Relaxed surfaces of NdBiO2Cl2 (P4/nmm)

Miller indices refer to the conventional cell with roughly a = 4.0 Å, c = 14.2 Å. A slab's termination, or an adsorbate's site, needn't be the most stable one. Unless it was free, the lattice is the bulk crystal's, which may come from another functional.

A (001) slab (2 Bi, 4 Cl, 2 Nd and 4 O atoms), relaxed in r2SCAN+rVV10:
12
Lattice="3.9626 0 0 0 3.9626 0 0 0 27.4904" pbc="T T F"
Cl 0.991 0.991 7.726
Bi 2.972 2.972 9.077
O 2.972 0.991 10.305
O 0.991 2.972 10.305
Nd 0.991 0.991 11.517
Cl 2.972 2.972 12.846
Cl 0.991 0.991 14.644
Nd 2.972 2.972 15.974
O 2.972 0.991 17.186
O 0.991 2.972 17.186
Bi 0.991 0.991 18.413
Cl 2.972 2.972 19.764

A (100) slab (6 Bi, 12 Cl, 6 Nd and 12 O atoms), relaxed in r2SCAN+rVV10:
36
Lattice="3.9626 0 0 0 14.069 0 0 0 25.4264" pbc="T T F"
O 0.991 3.006 7.715
Cl 2.972 5.663 7.662
Cl 2.972 13.165 7.676
O 0.991 10.311 7.763
Nd 2.972 1.964 7.92
Bi 2.972 9.229 8.042
Bi 0.991 4.504 9.399
Nd 0.991 11.761 9.574
O 2.972 3.278 9.722
Cl 0.991 7.879 9.723
O 2.972 10.526 9.711
Cl 0.991 0.778 9.864
O 0.991 3.395 11.729
Cl 2.972 5.923 11.702
O 0.991 10.609 11.672
Cl 2.972 13.119 11.695
Nd 2.972 2.188 11.797
Bi 2.972 9.391 11.934
Bi 0.991 4.678 13.492
Nd 0.991 11.881 13.63
Cl 0.991 0.95 13.732
Cl 0.991 8.146 13.724
O 2.972 10.674 13.698
O 2.972 3.46 13.755
Cl 2.972 13.291 15.563
O 0.991 3.543 15.715
Cl 2.972 6.19 15.704
O 0.991 10.791 15.704
Nd 2.972 2.308 15.852
Bi 2.972 9.565 16.027
Bi 0.991 4.84 17.384
Nd 0.991 12.105 17.507
O 2.972 3.758 17.663
O 2.972 11.063 17.712
Cl 0.991 0.904 17.751
Cl 0.991 8.406 17.764

A (212) slab (14 Bi, 28 Cl, 14 Nd and 28 O atoms), relaxed in r2SCAN+rVV10 with the first 32 atoms held:
84
Lattice="8.8606 0 0 1.7721 14.5085 0 0 0 27.8955" pbc="T T F"
O 6.645 6.043 11.818
O 3.101 13.444 11.781
Nd 2.215 4.867 12.115
Bi 7.531 12.252 12.081
Nd 8.418 0.328 12.344
Bi 4.873 7.451 12.377
O 5.759 13.66 12.64
O 9.304 6.259 12.677
Cl 2.215 1.835 12.878
Cl 7.531 8.942 12.915
Cl 4.873 3.792 13.299
Cl 10.19 11.194 13.262
O 3.101 6.476 13.537
O 8.418 13.877 13.5
Nd 7.531 5.3 13.833
Bi 3.987 12.685 13.8
Nd 4.873 0.761 14.063
Bi 1.329 7.884 14.096
O 5.759 6.692 14.396
O 2.215 14.093 14.359
Cl 7.531 2.268 14.597
Cl 3.987 9.375 14.634
Cl 1.329 4.225 15.017
Cl 6.645 11.627 14.98
O 4.873 14.31 15.218
O 8.418 6.909 15.255
Bi 9.304 13.118 15.518
Nd 3.987 5.733 15.551
Nd 1.329 1.194 15.781
Bi 6.645 8.317 15.814
O 5.759 0.018 16.077
O 2.215 7.125 16.114
Cl 1.518 5.205 6.792
Cl 6.762 2.416 8.01
O 4.49 5.098 8.447
O 10.062 12.7 8.391
Nd 9.255 3.872 8.791
Nd 8.59 14.131 8.918
Bi 3.193 6.532 8.986
Bi 5.647 11.291 9.085
O 4.003 12.629 9.251
O 7.65 5.266 9.376
Cl 5.586 8.169 9.372
Cl 0.457 0.96 9.515
Cl 3.038 2.78 9.84
Cl 8.21 10.348 9.812
O 6.634 13.07 9.785
O 1.402 5.521 10.046
Nd 5.674 4.412 10.143
Bi 2.055 11.916 10.12
Nd 4.788 14.402 10.607
Bi 8.341 6.873 10.656
O 9.221 13.263 10.947
O 3.991 5.894 11.002
Cl 5.746 1.385 11.144
Cl 2.222 8.574 11.211
Cl 4.984 10.701 11.5
Cl 8.447 3.335 11.664
Cl 3.958 2.726 16.232
Cl 9.193 9.868 16.396
Cl 3.094 11.995 16.684
Cl 6.658 4.675 16.752
O 8.414 0.167 16.894
O 4.956 7.306 16.949
Bi 5.835 13.696 17.239
Nd 9.389 6.167 17.288
O 2.142 0.54 17.849
Nd 6.731 1.648 17.753
Bi 3.261 8.653 17.775
Cl 0.506 3.281 18.055
O 7.543 7.499 18.11
Cl 5.967 10.221 18.083
Cl 3.087 5.101 18.38
O 4.755 0.794 18.52
Cl 8.591 12.401 18.523
O 1.313 7.94 18.644
Bi 8.53 9.278 18.81
Bi 2.124 14.037 18.91
Nd 5.587 6.438 18.977
Nd 3.15 2.189 19.105
O 7.914 0.963 19.449
O 4.115 7.869 19.504
Cl 5.643 3.645 19.885
Cl 2.026 0.856 21.104

A (113) slab (10 Bi, 20 Cl, 10 Nd and 20 O atoms), relaxed in r2SCAN+rVV10:
60
Lattice="5.6039 0 0 2.802 16.3889 0 0 0 27.4274" pbc="T T F"
Nd 5.604 8.084 8.085
Cl 2.802 9.272 8.06
Cl 2.802 3.354 8.374
O 1.307 6.402 8.429
O 4.297 6.402 8.429
Bi 5.604 4.637 8.961
Cl 5.604 10.704 9.305
Bi 2.802 15.301 9.411
O 4.138 13.644 9.532
O 7.069 13.644 9.532
Cl 2.802 0.031 9.656
Nd 2.802 11.808 9.966
Nd 2.802 6.584 10.111
Cl 5.604 1.947 10.595
O 1.381 4.843 10.763
O 4.223 4.843 10.763
Cl 5.604 7.768 10.928
Bi 2.802 3.058 11.247
Bi 5.604 13.874 11.181
Cl 2.802 9.235 11.647
O 4.174 12.1 11.816
O 7.034 12.1 11.816
Cl 2.802 15.216 11.998
Nd 5.604 10.395 12.433
Nd 5.604 5.175 12.613
Cl 2.802 0.55 13.092
O 1.382 3.419 13.18
O 4.222 3.419 13.18
Cl 2.802 6.295 13.232
Bi 2.802 12.38 13.665
Bi 5.604 1.715 13.763
Cl 5.604 7.8 14.195
O 4.184 10.676 14.248
O 7.024 10.676 14.248
Cl 5.604 13.545 14.335
Nd 2.802 8.92 14.814
Nd 2.802 3.7 14.995
Cl 2.802 15.267 15.43
O 1.372 1.995 15.611
O 4.232 1.995 15.611
Cl 5.604 4.86 15.78
Bi 2.802 0.221 16.247
Bi 5.604 11.037 16.18
Cl 2.802 6.327 16.5
O 4.183 9.252 16.664
O 7.024 9.252 16.664
Cl 2.802 12.148 16.832
Nd 5.604 7.511 17.317
Nd 5.604 2.287 17.461
Cl 5.604 14.064 17.771
O 1.336 0.451 17.896
O 4.267 0.451 17.896
Bi 2.802 15.183 18.016
Cl 2.802 3.391 18.123
Bi 2.802 9.458 18.466
O 1.495 7.693 18.998
O 4.109 7.693 18.998
Cl 5.604 10.741 19.053
Nd 2.802 6.011 19.342
Cl 5.604 4.823 19.368

A (112) slab (8 Bi, 16 Cl, 8 Nd and 16 O atoms), relaxed in r2SCAN+rVV10:
48
Lattice="5.6039 0 0 0 15.144 0 0 0 25.0786" pbc="T T F"
Cl 0 11.759 7.915
Nd 2.802 10.575 8.115
Cl 2.802 4.016 8.223
Bi 0 2.873 8.319
O 1.334 1.237 8.668
O 4.27 1.237 8.668
O 1.494 8.981 8.742
O 4.11 8.981 8.742
Cl 2.802 13.394 8.868
Cl 0 6.031 9.105
Nd 0 14.627 9.366
Bi 2.802 7.309 9.559
Bi 2.802 1.685 10.266
Nd 0 9.475 10.36
Cl 0 3.129 10.893
Cl 2.802 10.749 10.96
O 1.382 0.037 11.145
O 4.222 0.037 11.145
O 1.403 7.867 11.317
O 4.201 7.867 11.317
Cl 0 12.32 11.448
Cl 2.802 5.004 11.647
Nd 2.802 13.57 11.977
Bi 0 6.247 12.109
Bi 0 0.602 12.969
Nd 2.802 8.423 13.102
Cl 2.802 1.845 13.431
Cl 0 9.674 13.631
O 1.403 14.127 13.762
O 4.201 14.127 13.762
O 1.382 6.813 13.934
O 4.222 6.813 13.934
Cl 2.802 11.244 14.118
Cl 0 3.721 14.185
Nd 0 12.519 14.719
Bi 2.802 5.164 14.813
Bi 2.802 14.684 15.519
Nd 0 7.366 15.713
Cl 0 0.818 15.974
Cl 2.802 8.599 16.211
O 1.494 13.012 16.336
O 4.11 13.012 16.336
O 1.334 5.612 16.41
O 4.27 5.612 16.41
Bi 0 3.977 16.76
Cl 2.802 2.833 16.856
Nd 2.802 11.418 16.963
Cl 0 10.235 17.163

A (102) slab (8 Bi, 16 Cl, 8 Nd and 16 O atoms), relaxed in r2SCAN+rVV10:
48
Lattice="3.9626 0 0 0 16.1476 0 0 0 28.6337" pbc="T T F"
Cl 0.991 4.33 7.728
Cl 0.991 12.98 7.841
O 0.991 1.31 8.183
O 0.991 9.838 8.43
Bi 2.972 2.467 8.761
Nd 2.972 10.908 8.9
Nd 0.991 15.581 9.382
Bi 0.991 7.835 9.468
O 2.972 0.431 10.001
O 2.972 8.822 9.994
Cl 2.972 5.624 10.487
Cl 2.972 13.471 10.549
Cl 0.991 2.756 11.122
Cl 0.991 10.994 11.343
O 0.991 7.862 11.685
O 0.991 15.733 11.74
Bi 2.972 0.639 12.283
Nd 2.972 8.885 12.353
Bi 0.991 5.726 12.834
Nd 0.991 13.719 12.878
O 2.972 6.845 13.429
O 2.972 14.781 13.48
Cl 2.972 3.659 13.879
Cl 2.972 11.586 13.943
Cl 0.991 9.04 14.69
Cl 0.991 0.82 14.755
O 0.991 5.845 15.154
O 0.991 13.782 15.204
Nd 2.972 6.908 15.756
Bi 2.972 14.9 15.799
Nd 0.991 11.741 16.281
Bi 0.991 3.84 16.35
O 2.972 4.894 16.893
O 2.972 12.765 16.948
Cl 2.972 9.632 17.29
Cl 2.972 1.723 17.512
Cl 0.991 7.156 18.085
Cl 0.991 15.002 18.147
O 0.991 4.048 18.633
O 0.991 11.805 18.639
Bi 2.972 12.791 19.166
Nd 2.972 5.046 19.251
Nd 0.991 9.718 19.734
Bi 0.991 2.011 19.873
O 2.972 10.788 20.204
O 2.972 3.169 20.451
Cl 2.972 7.646 20.793
Cl 2.972 0.148 20.906
